Relaxed surfaces of Hg2Ti10B16Pb (P3m1)

Miller indices refer to the conventional cell with roughly a = 3.1 Å, c = 38.0 Å. A slab's termination, or an adsorbate's site, needn't be the most stable one. Unless it was free, the lattice is the bulk crystal's, which may come from another functional.

A (0001) slab (16 B, 2 Hg, 1 Pb and 10 Ti atoms), relaxed in r2SCAN with the first 21 atoms held:
29
Lattice="3.0529 0 0 -1.5265 2.6439 0 0 0 49.6433" pbc="T T F"
Ti 0 0 12.935
B 1.526 0.881 14.547
B 0 1.763 14.547
Ti 0 0 16.154
B 1.526 0.881 17.761
B 0 1.763 17.758
Ti 0 0 19.369
B 1.526 0.881 20.993
B 0 1.763 20.976
Ti 0 0 22.51
Hg 0 1.763 24.891
Ti 0 0 27.272
B 1.526 0.881 28.789
B 0 1.763 28.805
Ti 0 0 30.413
B 1.526 0.881 32.02
B 0 1.763 32.023
Ti 0 0 33.627
B 1.526 0.881 35.234
B 0 1.763 35.234
Ti 0 0 36.845
Pb 0 1.763 7.194
Ti 0 0 9.798
B 1.526 0.881 11.315
B 0 1.763 11.324
B 1.526 0.881 38.465
B 0 1.763 38.457
Ti 0 0 39.982
Hg 0 1.763 42.345

A (01-16) slab (80 B, 10 Hg, 5 Pb and 50 Ti atoms), relaxed in r2SCAN with the first 79 atoms held:
145
Lattice="3.0529 0 0 0 41.0756 0 0 0 29.649" pbc="T T F"
B 0 5.898 11.551
B 1.526 35.097 11.747
B 0 28.13 11.797
Hg 1.526 39.373 11.867
Ti 0 23.07 12.005
Ti 1.526 29.953 11.99
Ti 0 36.837 11.974
B 1.526 24.821 12.228
B 0 31.773 12.183
B 0 13.197 12.317
B 1.526 6.236 12.365
Ti 1.526 14.937 12.544
Hg 0 17.413 12.463
Ti 1.526 1.175 12.573
Ti 0 8.058 12.558
B 0 2.929 12.794
B 1.526 9.88 12.75
B 0 25.153 13.044
B 1.526 32.116 12.995
Ti 1.526 26.984 13.233
Ti 0 33.939 13.187
B 0 28.811 13.423
B 1.526 35.762 13.379
B 1.526 3.255 13.613
B 0 10.221 13.563
Ti 0 5.093 13.799
Ti 1.526 12.047 13.754
Pb 1.526 21.151 13.764
B 0 13.87 13.946
B 1.526 6.919 13.99
B 1.526 29.151 14.236
B 0 36.118 14.186
Hg 0 40.394 14.306
Ti 1.526 24.091 14.444
Ti 0 30.974 14.428
Ti 1.526 37.858 14.413
B 1.526 32.794 14.622
B 0 25.842 14.666
B 0 7.257 14.804
B 1.526 14.218 14.756
Hg 1.526 18.434 14.901
Ti 0 2.196 15.012
Ti 1.526 9.079 14.997
Ti 0 15.958 14.983
B 1.526 3.951 15.233
B 0 10.902 15.189
B 0 33.137 15.434
B 1.526 26.174 15.483
Ti 1.526 34.96 15.626
Ti 0 28.005 15.672
B 0 36.783 15.818
B 1.526 29.832 15.862
B 1.526 11.242 16.002
B 0 4.276 16.052
Ti 1.526 6.114 16.238
Ti 0 13.068 16.193
Pb 0 22.172 16.203
B 0 7.94 16.429
B 1.526 14.891 16.385
B 1.526 37.139 16.624
Hg 1.526 0.34 16.745
B 0 30.172 16.675
Ti 0 25.112 16.883
Ti 1.526 31.995 16.867
Ti 0 38.879 16.851
B 1.526 26.863 17.105
B 0 33.815 17.061
B 1.526 8.278 17.243
B 0 15.239 17.195
Hg 0 19.455 17.34
Ti 0 10.1 17.435
Ti 1.526 16.979 17.421
Ti 1.526 3.217 17.451
B 1.526 11.923 17.628
B 0 4.972 17.672
B 0 27.195 17.922
B 1.526 34.158 17.872
Ti 1.526 29.026 18.11
Ti 0 35.981 18.064
B 1.526 23.032 7.613
B 0 23.192 8.086
B 0 1.045 8.245
Ti 1.526 25.115 8.421
B 1.526 1.253 8.691
B 0 26.777 8.651
Ti 0 3.185 8.997
B 1.526 4.853 9.212
B 1.526 27.203 9.285
Ti 1.526 22.098 9.591
Ti 0 29.004 9.613
B 0 5.287 9.849
B 0 23.853 9.777
B 1.526 30.679 9.824
Ti 1.526 7.096 10.183
Ti 0 0.188 10.257
B 1.526 1.955 10.354
B 0 8.773 10.393
B 0 31.145 10.47
B 1.526 24.176 10.601
Pb 0 19.892 10.825
Ti 0 25.987 10.843
Ti 1.526 32.961 10.822
B 1.526 9.243 11.037
B 1.526 27.822 10.978
B 0 34.673 11.043
B 0 2.283 11.181
Ti 1.526 4.088 11.408
Ti 0 11.064 11.39
B 1.526 12.78 11.613
B 1.526 37.781 18.266
B 0 30.822 18.386
B 1.526 5.302 18.504
B 0 12.248 18.453
Ti 0 7.137 18.611
Ti 1.526 14.086 18.593
B 0 15.896 18.833
B 1.526 8.923 18.95
Pb 1.526 23.322 19.001
B 1.526 31.28 19.035
B 0 38.136 19.078
Hg 0 1.334 19.223
Ti 0 32.981 19.242
Ti 1.526 26.176 19.298
Ti 1.526 39.88 19.255
B 0 9.377 19.598
B 1.526 34.793 19.6
B 1.526 16.243 19.653
Ti 0 4.132 19.78
Ti 1.526 11.079 19.811
Ti 0 17.997 19.848
Hg 1.526 20.502 19.843
B 0 12.899 20.161
B 0 35.259 20.243
Ti 1.526 36.94 20.451
B 0 38.779 20.747
B 1.526 13.359 20.792
Ti 0 15.048 21.001
B 1.526 16.877 21.365
B 1.526 39.285 21.398
Pb 0 24.755 21.629
Ti 0 40.812 21.701
Hg 1.526 2.417 21.79
B 0 17.379 22.007
Ti 1.526 18.942 22.234
Hg 0 21.613 22.565

A (10-16) slab (80 B, 10 Hg, 5 Pb and 50 Ti atoms), relaxed in r2SCAN with the first 79 atoms held:
145
Lattice="3.0529 0 0 0 41.0756 0 0 0 29.6479" pbc="T T F"
B 0 29.05 11.552
B 1.526 40.927 11.747
B 0 6.817 11.798
Hg 1.526 36.65 11.868
Ti 1.526 4.995 11.99
Ti 0 11.874 12.004
Ti 0 39.188 11.975
B 0 3.175 12.184
B 1.526 10.126 12.228
B 0 21.749 12.317
Pb 0 17.407 12.41
B 1.526 28.712 12.366
Ti 1.526 20.007 12.543
Ti 0 26.89 12.558
Ti 1.526 33.773 12.574
B 1.526 25.067 12.75
B 0 32.018 12.795
B 1.526 2.832 12.995
B 0 9.793 13.043
Ti 0 1.009 13.187
Ti 1.526 7.963 13.233
B 0 6.137 13.423
B 1.526 40.261 13.379
B 0 24.727 13.563
B 1.526 31.693 13.614
Hg 1.526 13.669 13.711
Ti 1.526 22.9 13.754
Ti 0 29.855 13.8
B 0 21.077 13.946
B 1.526 28.029 13.99
B 1.526 5.796 14.236
B 0 39.906 14.186
Hg 0 35.629 14.306
Ti 0 3.974 14.429
Ti 1.526 10.853 14.443
Ti 1.526 38.166 14.413
B 1.526 2.154 14.622
B 0 9.105 14.666
Pb 1.526 16.386 14.849
B 1.526 20.728 14.756
B 0 27.691 14.805
Ti 0 18.986 14.982
Ti 1.526 25.869 14.997
Ti 0 32.752 15.013
B 0 24.046 15.189
B 1.526 30.997 15.233
B 0 1.811 15.434
B 1.526 8.772 15.482
Ti 1.526 41.063 15.626
Ti 0 6.942 15.671
B 0 39.24 15.818
B 1.526 5.115 15.862
B 1.526 23.705 16.002
Hg 0 12.648 16.15
B 0 30.672 16.053
Ti 0 21.878 16.193
Ti 1.526 28.834 16.239
B 1.526 20.056 16.385
B 0 27.008 16.429
B 1.526 38.885 16.625
B 0 4.775 16.675
Hg 1.526 34.608 16.745
Ti 1.526 2.953 16.868
Ti 0 9.832 16.882
Ti 0 37.145 16.852
B 0 1.133 17.061
B 1.526 8.084 17.105
B 0 19.707 17.194
B 1.526 26.67 17.243
Pb 0 15.365 17.287
Ti 1.526 17.965 17.42
Ti 0 24.848 17.436
Ti 1.526 31.731 17.452
B 1.526 23.024 17.628
B 0 29.976 17.672
B 1.526 0.79 17.873
B 0 7.751 17.921
Ti 1.526 5.921 18.11
Ti 0 40.042 18.065
B 1.526 11.959 7.637
B 0 11.765 8.099
B 0 33.904 8.245
Ti 1.526 9.849 8.427
B 0 8.181 8.648
B 1.526 33.695 8.692
Ti 0 31.764 8.998
B 1.526 30.095 9.213
B 1.526 7.753 9.281
Ti 0 5.945 9.612
Ti 1.526 12.842 9.62
B 1.526 4.272 9.825
B 0 11.09 9.782
B 0 29.662 9.849
Ti 1.526 27.853 10.183
Ti 0 34.76 10.258
B 0 26.176 10.393
B 1.526 32.993 10.355
B 0 3.805 10.469
B 1.526 10.764 10.605
Ti 1.526 1.987 10.823
Ti 0 8.958 10.841
B 0 0.274 11.043
B 1.526 7.127 10.976
Hg 0 14.859 10.962
B 1.526 25.706 11.037
B 0 32.666 11.182
Ti 0 23.883 11.391
Ti 1.526 30.86 11.408
B 1.526 22.178 11.613
B 1.526 38.243 18.267
B 0 4.129 18.389
B 0 22.699 18.453
B 1.526 29.646 18.504
Ti 1.526 20.863 18.589
Ti 0 27.811 18.612
Hg 1.526 11.672 18.678
B 0 19.044 18.833
B 1.526 26.024 18.95
B 1.526 3.67 19.036
B 0 37.887 19.078
Ti 0 1.968 19.242
Ti 1.526 8.943 19.206
Hg 0 33.616 19.224
Ti 1.526 36.144 19.256
B 1.526 0.155 19.6
B 0 25.57 19.598
B 1.526 18.695 19.652
Ti 1.526 23.871 19.812
Ti 0 30.817 19.781
Ti 0 16.932 19.861
Pb 1.526 14.232 20.105
B 0 22.049 20.155
B 0 40.765 20.244
Ti 1.526 39.084 20.451
B 0 37.245 20.748
B 1.526 21.587 20.786
Ti 0 19.905 21.003
B 1.526 18.085 21.341
Hg 0 10.491 21.354
B 1.526 36.739 21.399
Ti 0 35.213 21.703
Hg 1.526 32.536 21.792
B 0 17.612 22
Ti 1.526 16.095 22.405
Pb 0 13.382 22.973

A (01-14) slab (80 B, 10 Hg, 5 Pb and 50 Ti atoms), relaxed in r2SCAN with the first 72 atoms held:
145
Lattice="3.0529 0 0 0 39.337 0 0 0 29.9102" pbc="T T F"
Hg 0 17.709 11.758
B 1.526 7.106 11.972
B 0 10.436 11.958
Ti 0 23.379 12.005
Ti 1.526 33.307 11.979
Ti 0 2.293 12.401
Ti 1.526 12.224 12.374
B 1.526 25.089 12.443
B 0 28.426 12.427
B 0 35.092 12.396
B 1.526 4.007 12.838
B 0 7.34 12.822
B 0 14.009 12.791
Ti 1.526 30.211 12.843
Ti 1.526 9.125 13.239
B 1.526 35.345 13.24
B 0 25.317 13.294
B 0 31.992 13.261
Pb 1.526 21.257 13.513
B 1.526 14.254 13.637
B 0 4.228 13.691
B 0 10.909 13.656
Ti 1.526 27.11 13.709
Ti 0 37.043 13.681
Hg 1.526 0.236 13.89
Ti 1.526 6.029 14.103
Ti 0 15.953 14.078
B 0 28.899 14.124
B 1.526 32.232 14.109
Hg 1.526 18.42 14.304
B 0 7.817 14.519
B 1.526 11.146 14.505
Ti 0 34.018 14.526
Ti 1.526 24.09 14.552
Ti 1.526 3.004 14.947
Ti 0 12.935 14.92
B 1.526 35.803 14.942
B 0 25.799 14.99
B 1.526 29.136 14.973
B 1.526 14.72 15.337
B 0 4.717 15.384
B 1.526 8.051 15.369
Ti 0 30.922 15.39
Ti 0 9.836 15.785
B 1.526 26.027 15.841
B 1.526 32.703 15.808
B 0 36.056 15.787
Pb 0 21.968 16.059
B 1.526 4.939 16.237
B 1.526 11.62 16.202
B 0 14.964 16.184
Ti 1.526 37.754 16.228
Ti 0 27.821 16.255
Hg 0 0.947 16.437
Ti 0 6.74 16.65
Ti 1.526 16.664 16.625
B 1.526 29.61 16.671
B 0 32.943 16.656
Hg 0 19.131 16.851
B 1.526 8.528 17.066
B 0 11.857 17.051
Ti 0 24.801 17.098
Ti 1.526 34.729 17.072
Ti 0 3.715 17.494
Ti 1.526 13.646 17.467
B 1.526 26.51 17.536
B 0 29.847 17.52
B 0 36.514 17.489
B 1.526 5.428 17.931
B 0 8.762 17.915
B 0 15.431 17.884
Ti 1.526 31.632 17.936
B 1.526 23.877 7.646
B 1.526 2.753 8.058
B 0 23.978 8.135
B 0 2.898 8.536
Ti 1.526 25.845 8.703
Ti 1.526 4.756 9.097
B 0 27.463 9.137
B 0 6.377 9.526
Ti 1.526 22.706 9.495
B 1.526 27.812 9.816
Ti 1.526 1.637 9.93
B 0 24.426 9.892
B 1.526 34.546 10.144
B 1.526 6.727 10.208
B 0 3.357 10.287
Pb 0 20.366 10.443
Ti 0 29.552 10.367
B 1.526 13.43 10.535
B 0 34.681 10.64
Ti 0 8.472 10.772
B 1.526 24.647 10.75
B 1.526 31.192 10.779
B 0 13.589 11.033
Hg 0 38.86 11.147
B 1.526 3.572 11.151
B 1.526 10.108 11.191
Ti 0 26.414 11.213
Ti 1.526 36.44 11.242
B 0 31.524 11.513
Ti 0 5.332 11.604
Ti 1.526 15.311 11.619
B 1.526 28.219 11.577
Ti 1.526 10.539 18.286
B 1.526 36.762 18.311
B 0 26.75 18.39
B 0 33.39 18.355
B 0 12.302 18.744
B 1.526 15.682 18.716
Ti 1.526 28.546 18.735
B 0 5.653 18.795
Ti 0 38.452 18.81
Hg 1.526 1.651 18.998
Pb 1.526 22.773 18.977
Ti 1.526 7.457 19.126
Ti 0 17.373 19.25
B 1.526 33.615 19.208
B 0 30.269 19.291
Hg 1.526 19.892 19.482
B 1.526 12.521 19.593
Ti 1.526 25.565 19.628
Ti 0 35.432 19.571
B 0 9.181 19.678
Ti 1.526 4.344 19.925
Ti 0 14.342 19.968
B 1.526 30.633 19.993
B 1.526 37.179 20.032
B 1.526 9.548 20.37
B 1.526 16.089 20.447
Ti 0 32.292 20.414
Ti 0 11.197 20.794
B 0 37.424 20.9
B 1.526 34.037 20.969
Ti 1.526 39.127 21.202
B 0 16.321 21.321
B 1.526 12.942 21.353
Ti 1.526 18.05 21.604
Hg 0 2.375 21.706
B 0 34.404 21.66
Pb 0 23.859 21.767
B 0 13.303 22.048
Ti 1.526 36.017 22
Hg 0 20.557 22.346
Ti 1.526 14.909 22.406

A (10-15) slab (80 B, 10 Hg, 5 Pb and 50 Ti atoms), relaxed in r2SCAN with the first 83 atoms held:
145
Lattice="3.0529 0 0 1.5265 40.1287 0 0 0 30.203" pbc="T T F"
B 3.053 32.658 11.578
B 3.053 0.792 11.661
B 3.053 22.378 11.725
Ti 3.053 27.524 11.654
Ti 3.053 12.503 12.013
B 1.526 25.716 11.956
B 3.053 7.443 12.115
Pb 3.053 18.05 12.082
Ti 1.526 20.653 12.057
B 1.526 10.771 12.343
Ti 1.526 5.635 12.417
B 1.526 32.383 12.416
B 1.526 0.487 12.488
B 3.053 3.831 12.721
Ti 3.053 30.559 12.713
B 3.053 25.426 12.789
Ti 1.526 38.893 12.82
Hg 3.053 36.354 12.868
B 1.526 28.748 13.014
Ti 1.526 23.614 13.09
B 3.053 10.489 13.177
B 3.053 21.807 13.393
Ti 1.526 8.673 13.477
B 1.526 3.538 13.552
Hg 1.526 14.398 13.608
Ti 3.053 33.525 13.748
B 3.053 6.862 13.779
B 3.053 28.461 13.848
Ti 3.053 1.729 13.855
B 1.526 31.787 14.075
B 1.526 21.508 14.222
Ti 1.526 26.653 14.15
B 3.053 40.05 14.157
Ti 1.526 11.632 14.51
B 3.053 24.845 14.453
B 1.526 6.572 14.611
Pb 1.526 17.179 14.578
Ti 3.053 19.782 14.553
B 3.053 9.901 14.839
Ti 3.053 4.764 14.914
B 3.053 31.512 14.912
B 1.526 39.744 14.984
B 1.526 2.96 15.218
Ti 1.526 29.689 15.209
B 1.526 24.555 15.285
Ti 3.053 38.022 15.317
Hg 1.526 35.483 15.364
B 3.053 27.877 15.511
Ti 3.053 22.743 15.586
B 1.526 9.618 15.674
B 1.526 20.936 15.889
B 3.053 2.667 16.049
Ti 3.053 7.802 15.974
Hg 3.053 13.527 16.104
Ti 1.526 32.654 16.244
B 1.526 5.991 16.275
B 1.526 27.59 16.344
Ti 1.526 0.858 16.351
Ti 3.053 25.783 16.647
B 3.053 30.916 16.571
B 3.053 20.637 16.718
B 1.526 39.179 16.654
B 1.526 23.974 16.949
Ti 3.053 10.761 17.006
Ti 1.526 18.911 17.049
B 3.053 5.701 17.107
Pb 3.053 16.308 17.075
B 1.526 9.03 17.335
Ti 1.526 3.893 17.41
B 1.526 30.641 17.408
B 3.053 38.873 17.48
B 3.053 2.089 17.714
Ti 3.053 28.818 17.706
B 3.053 23.684 17.781
Ti 1.526 37.151 17.813
Hg 3.053 34.612 17.86
B 1.526 27.006 18.007
Ti 1.526 21.872 18.082
B 3.053 8.747 18.17
B 3.053 20.065 18.385
B 1.526 1.796 18.545
Ti 1.526 6.931 18.47
Hg 1.526 12.656 18.601
B 1.526 12.32 7.648
B 3.053 12.155 8.122
B 1.526 30.312 8.286
Ti 1.526 10.263 8.565
B 3.053 30.093 8.747
B 3.053 8.611 8.888
Ti 1.526 28.231 9.222
B 1.526 33.468 9.412
B 1.526 8.223 9.546
B 3.053 26.601 9.545
Ti 1.526 13.323 9.572
B 3.053 11.584 9.842
B 3.053 33.335 9.91
Ti 3.053 6.438 9.987
B 1.526 26.205 10.218
Ti 1.526 31.403 10.249
B 1.526 4.782 10.302
B 3.053 29.57 10.484
B 1.526 11.31 10.685
Ti 3.053 24.435 10.677
Hg 3.053 15.417 10.793
B 3.053 4.353 10.973
Ti 3.053 9.521 11.03
B 1.526 22.758 10.997
B 1.526 7.702 11.275
B 1.526 29.302 11.337
Ti 1.526 2.547 11.421
Ti 1.526 34.418 11.394
B 3.053 26.72 18.849
Ti 3.053 31.775 18.758
Ti 1.526 40.123 18.8
B 3.053 5.16 18.856
Ti 1.526 24.892 19.077
B 1.526 30.047 19.067
B 1.526 19.764 19.232
B 3.053 38.336 19.151
Ti 1.526 9.998 19.387
B 1.526 4.741 19.531
Ti 3.053 18.014 19.544
B 3.053 23.149 19.534
Ti 3.053 3.055 19.838
Pb 1.526 15.305 19.936
B 3.053 29.752 19.922
Ti 1.526 28.006 20.047
B 1.526 38.034 19.981
B 1.526 22.745 20.204
B 1.526 1.264 20.294
Ti 3.053 36.304 20.265
Hg 1.526 33.778 20.396
Ti 3.053 21.05 20.512
B 3.053 0.837 20.955
B 1.526 19.257 20.957
Ti 1.526 31.01 21.13
Ti 3.053 39.308 21.273
Hg 3.053 11.711 21.4
B 3.053 18.819 21.641
B 1.526 37.493 21.686
Ti 1.526 17.321 22.12
B 3.053 37.028 22.368
Ti 1.526 35.521 22.763
Pb 3.053 14.651 22.853
Hg 3.053 32.844 23.02

A (01-15) slab (80 B, 10 Hg, 5 Pb and 50 Ti atoms), relaxed in r2SCAN with the first 87 atoms held:
145
Lattice="3.0529 0 0 -1.5265 40.1287 0 0 0 30.4252" pbc="T T F"
B 0 3.115 11.578
Ti 0 8.248 11.654
B 0 13.392 11.726
B 0 34.98 11.661
B 1.526 10.056 11.956
Ti 0 23.266 12.014
Ti 1.526 15.116 12.058
Hg 0 17.592 12.127
B 0 28.329 12.114
B 1.526 25 12.343
B 1.526 3.39 12.415
Ti 1.526 30.137 12.417
B 1.526 35.286 12.487
Ti 0 5.213 12.713
B 0 31.942 12.721
B 0 10.346 12.789
Ti 0 37.009 12.82
Hg 1.526 39.547 12.867
B 1.526 7.024 13.014
Ti 1.526 12.157 13.09
B 0 25.282 13.178
B 0 13.965 13.393
Ti 1.526 27.098 13.477
B 1.526 32.235 13.552
Ti 0 2.248 13.747
Pb 1.526 21.244 13.653
B 0 7.312 13.847
B 0 28.91 13.779
Ti 0 34.043 13.854
B 1.526 3.986 14.074
Ti 1.526 9.119 14.15
B 1.526 14.263 14.222
B 1.526 35.851 14.157
B 0 10.927 14.453
Ti 1.526 24.137 14.511
Ti 0 15.987 14.554
Hg 1.526 18.463 14.623
B 1.526 29.2 14.611
B 0 25.871 14.839
B 0 4.261 14.912
Ti 0 31.008 14.913
B 0 36.157 14.984
Ti 1.526 6.084 15.209
B 1.526 32.813 15.217
B 1.526 11.217 15.285
Ti 1.526 37.88 15.316
Hg 1.526 0.29 15.364
B 0 7.895 15.51
Ti 0 13.028 15.586
B 1.526 26.153 15.674
B 1.526 14.836 15.889
Ti 0 27.969 15.974
B 0 33.106 16.048
Pb 0 22.115 16.149
Ti 1.526 3.119 16.243
B 1.526 8.183 16.343
B 1.526 29.781 16.275
Ti 1.526 34.914 16.351
B 0 4.857 16.571
Ti 0 9.99 16.646
B 0 15.134 16.718
B 0 36.722 16.653
B 1.526 11.797 16.949
Ti 0 25.008 17.007
Ti 1.526 16.858 17.05
Hg 0 19.334 17.12
B 0 30.071 17.107
B 1.526 26.742 17.335
B 1.526 5.132 17.408
Ti 1.526 31.879 17.41
B 1.526 37.028 17.48
Ti 0 6.955 17.705
B 0 33.684 17.714
B 0 12.088 17.781
Ti 0 38.751 17.812
Hg 0 1.161 17.86
B 1.526 8.766 18.007
Ti 1.526 13.899 18.083
B 0 27.024 18.17
B 0 15.707 18.385
Ti 1.526 28.84 18.47
B 1.526 33.977 18.545
Pb 1.526 22.986 18.646
Ti 0 3.99 18.74
B 0 9.054 18.84
B 0 30.652 18.771
Ti 0 35.785 18.847
B 1.526 23.491 7.63
B 0 23.623 8.112
Ti 1.526 25.522 8.562
B 0 27.167 8.891
B 1.526 2.346 9.407
B 1.526 27.556 9.549
Ti 1.526 22.444 9.552
B 0 24.183 9.84
B 0 2.522 9.87
Ti 0 29.337 9.987
Ti 1.526 4.43 10.282
B 1.526 30.994 10.301
B 0 6.09 10.588
Pb 0 20.172 10.668
B 1.526 24.456 10.681
Ti 0 26.249 11.031
B 0 31.421 10.974
B 1.526 13.162 11.188
B 1.526 6.493 11.254
B 1.526 28.072 11.277
Ti 1.526 1.369 11.365
Ti 1.526 33.225 11.422
B 1.526 5.729 19.073
Ti 1.526 10.85 19.097
B 1.526 16.009 19.2
B 1.526 37.569 19.157
B 0 12.639 19.442
Ti 1.526 25.833 19.439
B 1.526 31.034 19.503
Ti 0 17.727 19.619
Hg 1.526 20.258 19.705
Ti 0 32.71 19.836
B 0 6.006 19.92
B 0 37.874 19.989
Ti 1.526 7.828 20.13
B 1.526 12.91 20.275
B 1.526 34.504 20.305
Ti 1.526 39.603 20.272
Hg 1.526 2.001 20.393
Ti 0 14.751 20.533
B 0 9.584 20.572
B 1.526 16.526 20.9
B 0 34.93 20.977
Ti 1.526 4.758 21.123
B 1.526 9.994 21.24
Ti 1.526 36.595 21.287
Pb 0 24.161 21.532
Ti 0 11.667 21.558
B 0 38.412 21.695
B 0 16.813 21.757
Ti 1.526 18.555 21.941
B 1.526 13.444 22.004
B 1.526 38.879 22.375
Hg 0 21.08 22.478
B 0 13.848 22.676
Ti 1.526 0.256 22.771
Ti 1.526 15.473 22.929
Hg 0 2.922 23.022

A (10-14) slab (80 B, 10 Hg, 5 Pb and 50 Ti atoms), relaxed in r2SCAN with the first 72 atoms held:
145
Lattice="3.0529 0 0 0 39.337 0 0 0 29.9101" pbc="T T F"
Pb 0 18.651 11.721
Ti 1.526 3.186 11.979
Ti 0 13.11 12.005
B 0 26.056 11.958
B 1.526 29.386 11.973
B 0 1.4 12.396
B 0 8.066 12.427
B 1.526 11.403 12.443
Ti 1.526 24.267 12.374
Ti 0 34.2 12.401
Ti 1.526 6.282 12.844
B 0 22.482 12.791
B 0 29.152 12.822
B 1.526 32.486 12.838
B 1.526 1.148 13.241
Ti 1.526 27.368 13.239
B 0 4.5 13.261
B 0 11.173 13.294
Hg 1.526 15.103 13.476
B 1.526 22.237 13.637
Ti 1.526 9.381 13.709
B 0 25.582 13.656
B 0 32.265 13.691
Ti 0 38.787 13.682
Hg 1.526 36.256 13.89
B 1.526 4.26 14.109
B 0 7.592 14.124
Ti 0 20.536 14.077
Ti 1.526 30.464 14.103
Pb 1.526 17.94 14.268
Ti 0 2.475 14.526
B 1.526 25.346 14.505
B 0 28.675 14.519
Ti 1.526 12.399 14.551
B 1.526 0.69 14.943
Ti 0 23.556 14.92
Ti 1.526 33.489 14.948
B 1.526 7.355 14.973
B 0 10.692 14.99
B 1.526 21.772 15.337
Ti 0 5.571 15.39
B 1.526 28.441 15.369
B 0 31.775 15.384
B 0 0.437 15.787
B 1.526 3.789 15.808
B 1.526 10.463 15.841
Ti 0 26.657 15.786
Hg 0 14.392 16.022
B 0 21.526 16.184
B 1.526 24.871 16.202
B 1.526 31.554 16.238
Ti 1.526 38.076 16.228
Ti 0 8.67 16.255
Hg 0 35.545 16.437
Ti 1.526 19.825 16.624
B 0 3.55 16.656
B 1.526 6.882 16.671
Ti 0 29.753 16.65
Pb 0 17.229 16.814
Ti 1.526 1.764 17.073
Ti 0 11.688 17.098
B 0 24.635 17.051
B 1.526 27.964 17.066
B 0 6.645 17.52
B 1.526 9.981 17.536
Ti 1.526 22.845 17.467
Ti 0 32.778 17.494
B 0 39.316 17.489
Ti 1.526 4.86 17.937
B 0 21.061 17.884
B 0 27.731 17.916
B 1.526 31.064 17.931
B 1.526 12.655 7.661
B 0 12.522 8.144
B 1.526 33.74 8.059
B 0 33.595 8.537
Ti 1.526 10.662 8.706
B 0 9.036 9.134
Ti 1.526 31.737 9.098
Ti 1.526 13.778 9.52
B 0 30.116 9.527
B 1.526 8.687 9.813
B 0 12.059 9.897
Ti 1.526 34.856 9.931
B 1.526 1.947 10.145
B 1.526 29.766 10.209
B 0 33.136 10.288
Ti 0 6.941 10.366
B 1.526 23.081 10.531
B 0 1.812 10.641
Hg 0 15.942 10.598
B 1.526 5.303 10.778
B 1.526 11.837 10.755
Ti 0 28.019 10.771
B 0 22.909 11.027
Hg 0 36.97 11.149
Ti 1.526 0.054 11.242
Ti 0 10.075 11.212
B 1.526 26.381 11.191
B 1.526 32.921 11.152
B 0 4.971 11.513
B 1.526 8.273 11.574
Ti 1.526 21.188 11.598
Ti 0 31.16 11.605
Ti 1.526 25.956 18.286
B 1.526 39.068 18.312
B 0 3.103 18.355
B 0 9.748 18.4
Ti 1.526 7.949 18.736
Hg 1.526 13.72 18.657
B 1.526 20.805 18.719
B 0 24.19 18.741
B 0 30.84 18.795
Ti 0 37.378 18.811
Hg 1.526 34.842 18.997
Ti 1.526 29.036 19.127
B 1.526 2.878 19.208
Ti 0 19.112 19.231
B 0 6.229 19.294
Ti 1.526 11.086 19.521
Ti 0 1.061 19.572
B 1.526 23.971 19.59
Pb 1.526 16.439 19.724
B 0 27.313 19.677
Ti 1.526 32.15 19.926
B 1.526 5.862 19.993
Ti 0 22.151 19.965
B 1.526 38.652 20.033
Ti 0 4.202 20.413
B 1.526 20.402 20.447
B 1.526 26.946 20.368
Ti 0 25.296 20.791
B 0 38.406 20.902
B 1.526 2.458 20.97
Ti 1.526 36.703 21.202
B 0 20.179 21.31
B 1.526 23.555 21.349
Hg 0 12.857 21.456
B 0 2.091 21.661
Hg 0 34.117 21.708
Ti 1.526 18.517 21.764
Ti 1.526 0.477 22
B 0 23.196 22.044
Ti 1.526 21.592 22.405
Pb 0 15.952 22.672
